Relaxed structures: Pbcn Mo2C(111) on Fm-3m TiC(100)

2 cells of Mo2C(111) on 10 of TiC(100), with [10-1] along [01-3]; the film is strained by +0.1% and −4.8% in the plane and +2.4% along its normal. The learned potential PET-MAD placed the film on the substrate, for up to three pairs of terminations. DFT then relaxed up to 6 Å on each side of the interface, with the rest of the substrate held and the rest of the film rigid, and the same atoms of each slab alone.

The interface (92 C, 64 Mo and 60 Ti atoms), relaxed in r2SCAN+rVV10:
216
Lattice="3.0589 6.1178 0 -12.2356 6.1178 0 0 0 38.4" pbc="T T F"
C -0.001 0 7.275
C -6.119 3.059 7.275
C -3.06 3.059 7.275
C -0.001 3.059 7.275
C -9.178 6.118 7.275
C -6.119 6.118 7.275
C -3.06 6.118 7.275
C -0.001 6.118 7.275
C -9.178 9.177 7.275
C -6.119 9.177 7.275
Ti -1.531 1.53 7.376
Ti -7.649 4.589 7.376
Ti -4.59 4.589 7.376
Ti -1.531 4.589 7.376
Ti 1.528 4.589 7.376
Ti -10.708 7.648 7.376
Ti -7.649 7.648 7.376
Ti -4.59 7.648 7.376
Ti -1.531 7.648 7.376
Ti -7.649 10.707 7.376
C -1.531 1.529 9.449
C -7.649 4.588 9.449
C -4.59 4.588 9.449
C -1.531 4.588 9.449
C 1.528 4.588 9.449
C -10.708 7.647 9.449
C -7.649 7.647 9.449
C -4.59 7.647 9.449
C -1.531 7.647 9.449
C -7.649 10.706 9.449
Ti -0.001 0.002 9.465
Ti -6.119 3.061 9.465
Ti -3.06 3.061 9.465
Ti -0.001 3.061 9.465
Ti -9.178 6.12 9.465
Ti -6.119 6.12 9.465
Ti -3.06 6.12 9.465
Ti -0.001 6.12 9.465
Ti -9.178 9.178 9.465
Ti -6.119 9.178 9.465
Ti -1.53 1.532 11.61
C -3.059 3.058 11.602
C 0 3.058 11.602
Ti -7.648 4.591 11.61
Ti -4.589 4.591 11.61
Ti -1.531 4.591 11.61
Ti 1.528 4.591 11.61
C -9.177 6.117 11.602
C -6.118 6.117 11.602
C -3.059 6.117 11.602
C 0 6.117 11.602
C 3.059 6.117 11.602
Ti -10.707 7.649 11.61
Ti -7.648 7.649 11.61
Ti -4.589 7.649 11.61
Ti -1.531 7.649 11.61
C -9.177 9.176 11.602
C -6.118 9.176 11.602
C -3.059 9.176 11.602
Ti -7.648 10.708 11.61
Ti -0.016 0.015 13.747
Ti -9.169 6.134 13.746
Ti -9.189 9.175 13.74
Ti -6.11 9.167 13.74
C -1.534 1.527 13.781
Ti -3.062 3.053 13.776
Ti 0 3.064 13.775
C -7.65 4.59 13.762
C -4.586 4.582 13.767
C -1.528 4.585 13.803
C 1.524 4.593 13.776
Ti -6.115 6.115 13.753
Ti -3.057 6.11 13.767
Ti -0.002 6.119 13.778
C -7.651 7.647 13.765
C -4.591 7.645 13.758
C -1.527 7.642 13.792
C -10.706 7.66 13.774
Ti -3.056 9.172 13.762
C -7.647 10.712 13.772
Ti -7.631 10.714 15.787
Ti -1.535 1.542 15.922
Ti -7.678 4.603 15.873
Ti -4.59 4.567 15.902
Ti -1.533 4.579 15.927
Ti 1.538 4.6 15.923
C -12.209 6.119 15.909
C -6.136 6.119 15.903
C -3.058 6.098 15.944
Ti -10.686 7.637 15.9
Ti -4.604 7.641 15.877
Ti -1.541 7.633 15.941
Ti -7.642 7.663 15.889
C -9.151 9.187 15.907
C -6.137 9.198 15.924
C -3.071 9.167 15.922
C -3.061 3.046 15.993
C 0.003 3.068 15.982
C -9.186 6.117 15.958
C -0.012 6.109 16.014
Ti -12.128 6.1 17.938
Ti -9.154 9.145 17.933
Ti -6.186 6.091 17.951
Ti -3.103 6.106 18.003
C -4.653 7.656 18.009
Ti -6.109 9.208 18.013
Ti -3.143 9.196 17.966
C -1.504 1.493 18.077
Ti -3.096 3.012 18.116
Ti 0.083 3.095 18.059
C -7.688 4.602 18.082
C -4.641 4.553 18.052
C 1.611 4.583 18.1
Ti 0.007 6.106 18.118
Ti -9.088 6.172 18.122
C -1.617 7.641 18.228
C -10.645 7.667 18.155
C -7.641 7.667 18.177
C -1.523 4.573 18.366
C -7.642 10.646 18.742
Mo -1.015 1.225 19.98
Mo -4.848 7.338 19.996
Mo -4.719 4.59 20.085
Mo -9.515 10.629 20.094
Mo -10.613 7.761 20.305
Mo -2.331 7.791 20.312
Mo -7.604 8.215 20.332
Mo -1.879 4.698 20.389
C -8.775 6.602 20.679
Mo -6.721 10.956 20.657
C -6.379 3.565 20.778
C 1.186 3.552 20.947
C -0.934 6.453 20.972
Mo -3.02 2.291 21.406
Mo -7.023 5.583 21.351
Mo 0.627 5.454 21.681
C -6.071 7.422 21.693
C -8.205 10.081 21.701
C -3.549 4.293 21.755
C -1.369 1.082 21.998
Mo -4.974 9.178 21.998
Mo -0.317 2.874 22.128
Mo -11.854 6.13 22.242
Mo -4.266 6.197 22.326
Mo -5.306 3.488 22.717
Mo -9.825 9.49 22.752
Mo -9.204 6.844 22.875
Mo -1.574 6.867 23.054
Mo -2.583 4.107 23.578
Mo -7.197 10.255 23.558
Mo -6.472 7.311 23.718
Mo -1.908 1.251 23.905
C -10.777 6.082 24.022
C -5.521 9.128 24.045
C -0.873 3.023 24.115
C -3.168 6.066 24.084
Mo -7.493 4.783 24.271
Mo 0.17 4.78 24.345
Mo 0.809 1.863 24.64
Mo -3.842 8.014 24.613
C -5.842 3.65 24.798
C -8.15 6.707 24.774
C -10.386 9.757 24.809
C -0.526 6.713 24.862
Mo -4.847 5.421 25.112
Mo -9.375 11.522 25.14
Mo -4.149 2.56 25.326
Mo -8.696 8.637 25.306
Mo -9.767 5.955 25.877
Mo -2.12 5.955 25.877
Mo -1.417 3.185 26.125
Mo -6.005 9.302 26.125
Mo -7.06 6.597 26.645
Mo 0.587 6.597 26.645
Mo -6.357 3.718 26.864
Mo 1.291 3.718 26.864
C -3.052 2.427 27.136
C -7.64 8.544 27.136
C -5.382 5.492 27.171
C 2.265 5.492 27.171
Mo 0.254 1.137 27.364
Mo -4.335 7.255 27.364
Mo -3.711 4.349 27.7
Mo -8.3 10.467 27.7
C -0.343 3.052 27.945
C -10.298 6.105 27.898
C -2.651 6.105 27.898
C -4.932 9.17 27.945
Mo -9.304 7.871 28.152
Mo -1.657 7.871 28.152
Mo -8.578 5.005 28.402
Mo -0.93 5.005 28.402
Mo -2.007 2.366 28.959
Mo -6.595 8.484 28.959
Mo -5.896 5.64 29.244
Mo 1.751 5.64 29.244
Mo 0.668 2.933 29.764
Mo -3.921 9.05 29.764
Mo -10.764 6.168 29.922
Mo -3.116 6.168 29.922
C -7.46 4.885 30.341
C 0.187 4.885 30.341
C -9.883 7.978 30.337
C -2.235 7.978 30.337
Mo -4.22 3.609 30.383
Mo -8.809 9.727 30.383
Mo -8.125 6.894 30.541
Mo -0.478 6.894 30.541
Mo -1.573 4.271 31.018
Mo -6.162 10.388 31.018
C -4.718 5.508 31.06
C -9.307 11.626 31.06
Mo -0.827 1.303 31.218
C -2.581 2.485 31.166
Mo -5.415 7.421 31.218
C -7.169 8.603 31.166

The strained slab of Pbcn Mo2C(111) alone (32 C and 64 Mo atoms), relaxed in r2SCAN+rVV10:
96
Lattice="3.0589 6.1178 0 -12.2356 6.1178 0 0 0 25.6" pbc="T T F"
Mo -0.38 0.726 7.105
Mo -4.968 6.844 7.105
Mo -4.78 4.325 7.376
Mo -9.368 10.443 7.376
Mo -10.396 7.677 7.926
Mo -2.749 7.677 7.926
C -6.486 3.539 7.986
C 1.161 3.539 7.986
C -8.587 6.591 7.95
C -0.94 6.591 7.95
Mo -9.664 4.89 8.176
Mo -2.016 4.89 8.176
Mo -3.046 2.17 8.554
Mo -7.634 8.288 8.554
Mo -7.016 5.455 8.769
Mo 0.632 5.455 8.77
C -1.313 1.121 8.875
C -5.901 7.238 8.875
C -3.691 4.101 9.045
C -8.279 10.219 9.045
Mo -0.334 2.916 9.285
Mo -4.923 9.034 9.285
Mo -11.91 6.085 9.553
Mo -4.263 6.085 9.553
Mo -5.312 3.359 10.04
Mo -9.9 9.476 10.04
Mo -9.201 6.754 10.258
Mo -1.554 6.754 10.258
Mo -2.592 4.051 10.836
Mo -7.18 10.169 10.836
Mo -1.893 1.18 10.982
Mo -6.481 7.298 10.981
C -0.873 2.96 11.317
C -10.804 6.002 11.332
C -3.156 6.002 11.332
C -5.461 9.078 11.317
Mo -7.465 4.733 11.525
Mo 0.182 4.733 11.525
Mo 0.774 1.821 11.905
Mo -3.814 7.939 11.905
C -5.82 3.582 12.09
C -8.1 6.665 12.082
C -0.453 6.665 12.082
C -10.409 9.7 12.09
Mo -4.813 5.356 12.393
Mo -9.401 11.474 12.393
Mo -4.106 2.485 12.585
Mo -8.695 8.603 12.585
Mo -9.736 5.921 13.132
Mo -2.088 5.921 13.132
Mo -1.386 3.15 13.379
Mo -5.974 9.268 13.379
Mo -7.029 6.563 13.899
Mo 0.619 6.563 13.899
Mo -6.325 3.684 14.119
Mo 1.322 3.683 14.119
C -3.02 2.392 14.39
C -5.351 5.458 14.425
C 2.297 5.458 14.425
C -7.609 8.51 14.39
Mo 0.285 1.103 14.619
Mo -4.303 7.221 14.619
Mo -3.68 4.314 14.954
Mo -8.268 10.432 14.954
C -0.312 3.018 15.2
C -10.267 6.071 15.153
C -2.619 6.071 15.153
C -4.9 9.135 15.2
Mo -9.273 7.837 15.407
Mo -1.626 7.837 15.407
Mo -8.546 4.971 15.656
Mo -0.899 4.971 15.656
Mo -1.975 2.332 16.213
Mo -6.564 8.45 16.213
Mo -5.865 5.605 16.498
Mo 1.783 5.605 16.498
Mo 0.699 2.898 17.018
Mo -3.889 9.016 17.018
Mo -10.732 6.134 17.176
Mo -3.085 6.134 17.176
Mo -4.189 3.575 17.637
C -7.429 4.85 17.595
C 0.218 4.85 17.595
C -9.851 7.944 17.591
C -2.204 7.944 17.591
Mo -8.777 9.692 17.637
Mo -8.094 6.86 17.795
Mo -0.446 6.86 17.795
Mo -1.542 4.236 18.272
C -4.687 5.474 18.314
Mo -6.13 10.354 18.272
C -9.275 11.591 18.314
C -2.549 2.451 18.421
C -7.138 8.569 18.421
Mo -0.795 1.269 18.473
Mo -5.384 7.386 18.473

The interface (92 C, 64 Mo and 60 Ti atoms), relaxed in r2SCAN+rVV10:
216
Lattice="3.0589 6.1178 0 -12.2356 6.1178 0 0 0 38.4" pbc="T T F"
C -0.001 0 7.141
C -6.119 3.059 7.141
C -3.06 3.059 7.141
C -0.001 3.059 7.141
C -9.178 6.118 7.141
C -6.119 6.118 7.141
C -3.06 6.118 7.141
C -0.001 6.118 7.141
C -9.178 9.177 7.141
C -6.119 9.177 7.141
Ti -1.531 1.53 7.242
Ti -7.649 4.589 7.242
Ti -4.59 4.589 7.242
Ti -1.531 4.589 7.242
Ti 1.528 4.589 7.242
Ti -10.708 7.648 7.242
Ti -7.649 7.648 7.242
Ti -4.59 7.648 7.242
Ti -1.531 7.648 7.242
Ti -7.649 10.707 7.242
Ti -0.001 0.002 9.331
C -1.531 1.529 9.315
Ti -6.119 3.061 9.331
Ti -3.06 3.061 9.331
Ti -0.001 3.061 9.331
C -7.649 4.588 9.315
C -4.59 4.588 9.315
C -1.531 4.588 9.315
C 1.528 4.588 9.315
Ti -9.178 6.12 9.331
Ti -6.119 6.12 9.331
Ti -3.06 6.12 9.331
Ti -0.001 6.12 9.331
C -10.708 7.647 9.315
C -7.649 7.647 9.315
C -4.59 7.647 9.315
C -1.531 7.647 9.315
Ti -9.178 9.178 9.331
Ti -6.119 9.178 9.331
C -7.649 10.706 9.315
Ti -1.53 1.532 11.476
C -3.059 3.058 11.468
C 0 3.058 11.468
Ti -7.648 4.591 11.476
Ti -4.589 4.591 11.476
Ti -1.531 4.591 11.476
Ti 1.528 4.591 11.476
C -9.177 6.117 11.468
C -6.118 6.117 11.468
C -3.059 6.117 11.468
C 0 6.117 11.468
C 3.059 6.117 11.468
Ti -10.707 7.649 11.476
Ti -7.648 7.649 11.476
Ti -4.589 7.649 11.476
Ti -1.531 7.649 11.476
C -9.177 9.176 11.468
C -6.118 9.176 11.468
C -3.059 9.176 11.468
Ti -7.648 10.708 11.476
C -1.537 1.536 13.636
Ti -6.124 3.062 13.624
Ti -3.061 3.066 13.621
Ti -0.002 3.058 13.612
C -4.59 4.595 13.648
C -1.528 4.59 13.639
C 1.527 4.589 13.634
Ti -9.175 6.114 13.625
Ti -6.115 6.121 13.64
Ti -3.066 6.124 13.618
Ti -0.002 6.119 13.613
C -10.707 7.643 13.616
C -4.589 7.649 13.649
Ti -9.169 9.169 13.613
Ti -6.117 9.17 13.641
C -7.647 10.698 13.637
Ti -9.176 12.233 13.611
C -7.647 4.586 13.66
C -7.641 7.642 13.653
C -1.532 7.654 13.657
Ti -1.547 1.539 15.745
Ti -1.508 4.591 15.745
Ti 1.523 4.589 15.722
Ti -10.715 7.639 15.723
Ti -1.511 7.653 15.746
C -6.11 3.071 15.821
C -3.059 3.058 15.815
C -0.007 3.07 15.805
Ti -7.658 4.599 15.777
Ti -4.585 4.587 15.765
C -9.174 6.102 15.802
C -3.036 6.112 15.768
C 0.001 6.122 15.814
C 3.043 6.118 15.756
Ti -7.633 7.635 15.79
Ti -4.601 7.652 15.812
C -9.18 9.161 15.766
Ti -7.651 10.683 15.773
C -6.117 6.122 15.871
C -6.127 9.167 15.857
Ti -6.143 3.12 17.843
Ti -2.994 6.035 17.778
Ti 2.985 6.119 17.785
C -10.747 7.638 17.85
Ti -9.223 9.164 17.794
Ti -2.963 3.075 17.916
Ti 0.006 3.079 17.879
Ti -9.195 6.066 17.865
Ti 0.052 6.088 17.922
C -1.56 1.543 18.005
C -4.565 4.582 18.046
C 1.576 4.579 18.034
Ti -6.087 6.131 18.018
C -4.532 7.693 17.977
Ti -6.131 9.216 18.022
C -7.737 10.691 17.97
C -7.694 4.592 18.059
C -1.467 4.594 18.08
C -7.666 7.611 18.121
C -1.544 7.639 18.287
Mo -10.789 7.365 19.819
Mo -3.323 7.407 19.795
Mo -8.716 10.64 20.033
Mo -4.343 4.553 20.092
Mo -8.028 7.708 20.132
Mo -0.577 7.71 20.23
C -0.249 0.329 20.434
C -2.625 3.314 20.372
Mo -1.517 5.009 20.433
C -4.995 6.484 20.489
C -7.034 9.463 20.478
Mo -9.042 5.102 20.756
Mo -0.905 2.26 21.038
C 0.201 3.998 21.038
C -7.404 3.953 21.224
Mo -5.478 8.388 21.28
C -2.059 6.908 21.39
C -9.617 7.047 21.433
Mo 1.155 5.755 21.479
Mo -6.457 5.708 21.622
Mo -5.742 2.895 21.797
Mo -10.345 9.065 21.805
Mo -3.716 6.237 22.338
Mo -11.35 6.253 22.317
Mo -3.067 3.577 22.53
Mo -7.654 9.714 22.569
Mo -0.351 4.03 23.219
Mo -1.028 6.94 23.164
Mo -8.663 6.951 23.189
Mo -8.009 4.083 23.343
C 0.67 5.83 23.523
C -4.665 2.777 23.588
C -6.96 5.851 23.629
C -9.269 8.92 23.597
Mo -1.341 1.49 23.799
Mo -5.922 7.625 23.874
Mo -5.306 4.689 24.172
Mo 2.304 4.716 24.152
C -1.97 3.408 24.352
C -11.93 6.469 24.351
C -4.254 6.457 24.368
C -6.586 9.548 24.39
Mo -10.921 8.243 24.651
Mo -3.261 8.239 24.675
Mo -2.549 5.347 24.864
Mo -10.221 5.372 24.888
Mo -3.615 2.665 25.413
Mo -8.203 8.783 25.413
Mo -7.501 6.012 25.66
Mo 0.147 6.012 25.66
Mo -0.908 3.306 26.184
Mo -5.496 9.424 26.184
Mo -0.201 0.418 26.398
Mo -4.79 6.536 26.398
C 0.782 2.192 26.687
C -9.136 5.253 26.674
C -1.489 5.253 26.674
C -3.807 8.31 26.687
Mo -5.82 3.962 26.903
Mo 1.827 3.962 26.903
Mo -9.781 7.177 27.237
Mo -2.134 7.177 27.237
C -4.152 2.824 27.45
C -8.74 8.942 27.45
C -6.422 5.873 27.476
C 1.225 5.873 27.476
Mo -3.139 4.579 27.721
Mo -7.727 10.697 27.721
Mo -2.445 1.711 27.897
Mo -7.034 7.829 27.897
Mo -8.078 5.19 28.499
Mo -0.431 5.19 28.499
Mo 0.304 2.421 28.737
Mo -4.284 8.539 28.737
Mo -5.379 5.727 29.312
Mo 2.268 5.727 29.312
Mo -4.649 2.882 29.494
Mo -9.238 9 29.494
C -1.354 1.634 29.659
C -5.943 7.752 29.659
C -3.722 4.64 29.903
C -8.31 10.758 29.903
Mo -10.338 6.404 30.013
Mo -2.69 6.404 30.013
Mo -1.968 3.614 30.172
Mo -6.556 9.732 30.172
Mo -7.631 7.066 30.58
Mo 0.016 7.066 30.58
C -8.686 5.36 30.728
C -1.039 5.36 30.728
C -10.774 8.357 30.711
C -3.127 8.357 30.711
Mo -6.955 4.203 30.823
Mo 0.693 4.203 30.823
Mo -0.298 1.565 31.316
Mo -4.887 7.683 31.316

The strained slab of Pbcn Mo2C(111) alone (32 C and 64 Mo atoms), relaxed in r2SCAN+rVV10:
96
Lattice="3.0589 6.1178 0 -12.2356 6.1178 0 0 0 25.6" pbc="T T F"
Mo -10.811 7.117 7.019
Mo -3.164 7.117 7.019
C -2.439 3.288 7.522
C -7.027 9.406 7.522
C -0.335 0.295 7.569
Mo -4.21 4.403 7.562
C -4.924 6.412 7.569
Mo -8.799 10.521 7.562
Mo -8.059 7.689 7.794
Mo -0.412 7.689 7.793
Mo -9.13 5.017 8.099
Mo -1.482 5.017 8.099
C -7.374 3.982 8.34
C 0.273 3.982 8.34
Mo -0.834 2.234 8.408
Mo -5.422 8.352 8.408
C -9.771 6.97 8.661
C -2.123 6.97 8.661
Mo -6.442 5.742 8.857
Mo 1.205 5.742 8.857
Mo -5.758 2.884 9.009
Mo -10.346 9.002 9.009
Mo -11.42 6.2 9.586
Mo -3.773 6.2 9.586
Mo -3.053 3.522 9.825
Mo -7.641 9.64 9.825
Mo -8.683 6.94 10.414
Mo -1.036 6.94 10.414
Mo -8.008 4.073 10.553
Mo -0.361 4.073 10.553
C -4.699 2.778 10.846
C -9.287 8.896 10.846
C -6.972 5.841 10.872
C 0.676 5.841 10.872
Mo -1.331 1.49 11.103
Mo -5.92 7.608 11.102
Mo -5.336 4.698 11.462
Mo 2.312 4.698 11.462
C -11.918 6.454 11.635
C -4.271 6.454 11.635
C -1.971 3.422 11.658
C -6.56 9.54 11.658
Mo -10.914 8.241 11.942
Mo -3.267 8.241 11.942
Mo -10.214 5.363 12.159
Mo -2.567 5.363 12.159
Mo -3.619 2.675 12.685
Mo -8.207 8.793 12.685
Mo -7.505 6.022 12.932
Mo 0.143 6.022 12.932
Mo -0.912 3.316 13.456
Mo -5.5 9.434 13.456
Mo -0.206 0.428 13.67
Mo -4.794 6.546 13.67
C -9.14 5.262 13.947
C -1.493 5.262 13.947
C 0.778 2.202 13.96
C -3.811 8.32 13.96
Mo -5.824 3.971 14.175
Mo 1.823 3.971 14.175
Mo -9.785 7.187 14.509
Mo -2.138 7.187 14.509
C -4.156 2.834 14.722
C -6.426 5.883 14.748
C 1.221 5.883 14.748
C -8.744 8.951 14.722
Mo -3.143 4.589 14.993
Mo -7.731 10.707 14.993
Mo -2.449 1.72 15.169
Mo -7.038 7.838 15.169
Mo -8.082 5.2 15.772
Mo -0.435 5.2 15.772
Mo 0.3 2.431 16.009
Mo -4.288 8.548 16.009
Mo -5.383 5.737 16.585
Mo 2.264 5.737 16.585
Mo -4.654 2.891 16.767
Mo -9.242 9.009 16.767
C -1.358 1.644 16.931
C -5.947 7.762 16.931
C -3.726 4.649 17.175
C -8.314 10.767 17.175
Mo -10.342 6.414 17.285
Mo -2.694 6.414 17.285
Mo -1.972 3.624 17.445
Mo -6.561 9.742 17.445
Mo -7.635 7.076 17.852
Mo 0.012 7.076 17.852
C -8.69 5.37 18.001
C -1.043 5.37 18.001
C -10.778 8.367 17.983
C -3.131 8.367 17.983
Mo -6.959 4.213 18.095
Mo 0.688 4.213 18.095
Mo -0.302 1.575 18.589
Mo -4.891 7.693 18.589

The interface (92 C, 64 Mo and 60 Ti atoms), relaxed in r2SCAN+rVV10:
216
Lattice="3.0589 6.1178 0 -12.2356 6.1178 0 0 0 38.4" pbc="T T F"
C -0.001 0 7.177
C -6.119 3.059 7.177
C -3.06 3.059 7.177
C -0.001 3.059 7.177
C -9.178 6.118 7.177
C -6.119 6.118 7.177
C -3.06 6.118 7.177
C -0.001 6.118 7.177
C -9.178 9.177 7.177
C -6.119 9.177 7.177
Ti -1.531 1.53 7.277
Ti -7.649 4.589 7.277
Ti -4.59 4.589 7.277
Ti -1.531 4.589 7.277
Ti 1.528 4.589 7.277
Ti -10.708 7.648 7.277
Ti -7.649 7.648 7.277
Ti -4.59 7.648 7.277
Ti -1.531 7.648 7.277
Ti -7.649 10.707 7.277
Ti -0.001 0.002 9.367
C -1.531 1.529 9.35
Ti -6.119 3.061 9.367
Ti -3.06 3.061 9.367
Ti -0.001 3.061 9.367
C -7.649 4.588 9.35
C -4.59 4.588 9.35
C -1.531 4.588 9.35
C 1.528 4.588 9.35
Ti -9.178 6.12 9.367
Ti -6.119 6.12 9.367
Ti -3.06 6.12 9.367
Ti -0.001 6.12 9.367
C -10.708 7.647 9.35
C -7.649 7.647 9.35
C -4.59 7.647 9.35
C -1.531 7.647 9.35
Ti -9.178 9.178 9.367
Ti -6.119 9.178 9.367
C -7.649 10.706 9.35
Ti -1.53 1.532 11.511
C -3.059 3.058 11.503
C 0 3.058 11.503
Ti -7.648 4.591 11.511
Ti -4.589 4.591 11.511
Ti -1.531 4.591 11.511
Ti 1.528 4.591 11.511
C -9.177 6.117 11.503
C -6.118 6.117 11.503
C -3.059 6.117 11.503
C 0 6.117 11.503
C 3.059 6.117 11.503
Ti -10.707 7.649 11.511
Ti -7.648 7.649 11.511
Ti -4.589 7.649 11.511
Ti -1.531 7.649 11.511
C -9.177 9.176 11.503
C -6.118 9.176 11.503
C -3.059 9.176 11.503
Ti -7.648 10.708 11.511
C -1.532 1.527 13.647
Ti 0.004 3.05 13.64
Ti -3.066 3.069 13.642
Ti -3.075 6.128 13.646
Ti 0.003 6.113 13.64
Ti -6.133 3.074 13.667
C -7.649 4.592 13.691
C -4.598 4.599 13.676
C -1.532 4.584 13.652
C 1.534 4.586 13.653
Ti -9.17 6.111 13.686
Ti -6.124 6.127 13.69
C -10.698 7.638 13.67
C -7.644 7.646 13.703
C -4.597 7.653 13.692
C -1.539 7.651 13.668
Ti -9.168 9.168 13.674
Ti -6.118 9.177 13.694
C -7.642 10.701 13.694
Ti -9.171 12.225 13.654
Ti -1.562 1.521 15.745
Ti -1.519 4.595 15.741
Ti -1.52 7.652 15.747
C -0.008 3.048 15.773
C -6.099 3.064 15.828
C -3.074 3.054 15.818
Ti -4.586 4.597 15.81
Ti 1.51 4.577 15.779
C -3.041 6.122 15.795
C -0.014 6.126 15.792
C 3.045 6.109 15.817
Ti -10.698 7.633 15.794
C -9.187 9.171 15.836
Ti -7.66 10.705 15.85
Ti -7.645 4.593 15.868
C -9.173 6.111 15.905
C -6.115 6.136 15.919
Ti -7.645 7.652 15.882
Ti -4.576 7.653 15.855
C -6.125 9.174 15.905
Ti -0.094 3 17.805
Ti -2.984 6.044 17.827
C -1.559 1.541 17.914
Ti -6.001 3.085 17.897
Ti -2.988 3.065 17.895
C -1.501 4.545 17.949
C 1.441 4.593 17.933
Ti 2.959 6.149 17.86
Ti -0.038 6.151 17.947
C -7.626 4.532 17.995
C -4.499 4.618 18.039
Ti -9.174 6.078 18.03
C -10.752 7.6 17.985
Ti -9.247 9.198 17.953
Ti -6.138 9.185 18.018
Ti -6.08 6.168 18.061
C -4.508 7.644 18.107
C -7.667 7.727 18.128
C -7.748 10.73 18.084
C -1.527 7.623 18.209
Mo 0.975 4.353 19.908
Mo -7.371 4.126 20.03
Mo -3.329 7.392 19.998
Mo -10.736 7.581 19.999
C -5.526 3.099 20.144
C -7.432 6.087 20.133
C -9.546 9.267 20.139
Mo -4.276 4.661 20.203
C 0.126 6.149 20.184
Mo -8.331 10.935 20.181
Mo -7.885 8 20.333
Mo -0.67 7.946 20.578
C -6.58 9.79 20.574
C -2.562 3.531 20.67
C -0.165 0.545 20.762
C -4.843 6.532 20.997
Mo -1.583 5.313 21.08
Mo -0.719 2.528 21.293
Mo -9.131 5.663 21.271
Mo -5.453 8.43 21.607
Mo 1.259 6.081 21.93
Mo -6.443 5.862 22.009
Mo -5.782 3.127 22.22
Mo -10.219 9.342 22.169
Mo -11.394 6.59 22.714
Mo -3.009 3.595 22.842
Mo -3.714 6.498 22.767
Mo -7.553 9.785 22.832
C 0.311 2.453 23.109
C -2.004 5.399 23.151
C -9.686 5.452 23.258
C -4.286 8.451 23.299
Mo -0.965 7.195 23.41
Mo -8.592 7.229 23.525
Mo -0.333 4.337 23.735
Mo -8.023 4.272 23.843
C -4.624 3.024 24.002
C -6.967 6.041 24.018
C 0.712 6.105 23.979
C -9.194 9.178 23.997
Mo -1.32 1.775 24.267
Mo -5.947 7.809 24.323
Mo -5.229 4.953 24.513
Mo 2.421 4.993 24.492
Mo -3.187 8.345 25.039
Mo -10.873 8.4 24.989
Mo -10.164 5.626 25.282
Mo -2.516 5.626 25.282
Mo -3.579 2.934 25.823
Mo -8.167 9.051 25.823
Mo -7.457 6.164 26.016
Mo 0.191 6.164 26.016
C -1.881 1.813 26.315
C -4.154 4.877 26.307
C -6.469 7.931 26.315
C -8.742 10.995 26.307
Mo -0.832 3.573 26.523
Mo -5.42 9.691 26.523
Mo -0.205 0.679 26.871
Mo -4.793 6.797 26.871
C 0.837 2.443 27.078
C -9.113 5.497 27.066
C -1.466 5.497 27.066
C -3.752 8.56 27.078
Mo -5.793 4.199 27.374
Mo 1.855 4.199 27.374
Mo -9.688 7.456 27.546
Mo -2.041 7.456 27.546
Mo -3.084 4.791 28.133
Mo -7.672 10.909 28.133
Mo -2.36 2.017 28.364
Mo -6.949 8.135 28.364
Mo -8.016 5.398 28.844
Mo -0.369 5.398 28.844
Mo 0.34 2.455 29.138
Mo -4.248 8.573 29.138
C -8.589 7.369 29.341
C -0.942 7.369 29.341
C -6.344 4.261 29.467
C 1.304 4.261 29.467
Mo -5.264 6.046 29.659
Mo 2.383 6.046 29.659
Mo -4.613 3.207 29.806
Mo -9.202 9.325 29.806
Mo -10.292 6.67 30.215
Mo -2.645 6.67 30.215
C -1.226 1.859 30.351
C -3.647 4.921 30.378
C -5.814 7.977 30.351
C -8.236 11.039 30.378
Mo -1.864 3.848 30.505
Mo -6.453 9.966 30.505
Mo -7.462 7.075 30.98
Mo 0.186 7.075 30.98
Mo -7.222 4.624 31.275
Mo 0.425 4.624 31.275
